Relaxed structures: GaGeTe on HfS2

In the stack, the two sheets are strained by up to about 3% to share a cell.

The stack (Ga6Ge6Hf4S8Te6), relaxed in r2SCAN+rVV10:
30
Lattice="7.1366 0 0 -3.5683 6.1804 0 0 0 28.621" pbc="T T F"
S 0.002 2.062 6.972
S 3.567 2.062 6.974
S -1.783 5.149 6.969
S 1.784 5.148 6.971
Hf -1.783 3.094 8.435
Hf 1.783 3.09 8.435
Hf -3.568 6.179 8.435
Hf 0 6.179 8.435
S 1.785 1.022 9.898
S 5.354 1.036 9.889
S 0.002 4.121 9.911
S 3.563 4.121 9.904
Te 5.065 0.161 13.482
Te 1.496 2.237 13.475
Te -2.062 4.293 13.47
Ga 0.312 0.17 14.709
Ga 3.879 2.234 14.708
Ga 0.308 4.287 14.716
Ge 0.31 0.17 17.146
Ge 3.878 2.229 17.146
Ge 0.309 4.29 17.148
Ge 2.689 0.17 17.931
Ge -0.881 2.23 17.93
Ge 2.689 4.289 17.929
Ga 2.686 0.167 20.364
Ga -0.876 2.231 20.362
Ga 2.689 4.293 20.362
Te 5.067 0.171 21.594
Te 1.5 2.231 21.595
Te -2.069 4.289 21.595
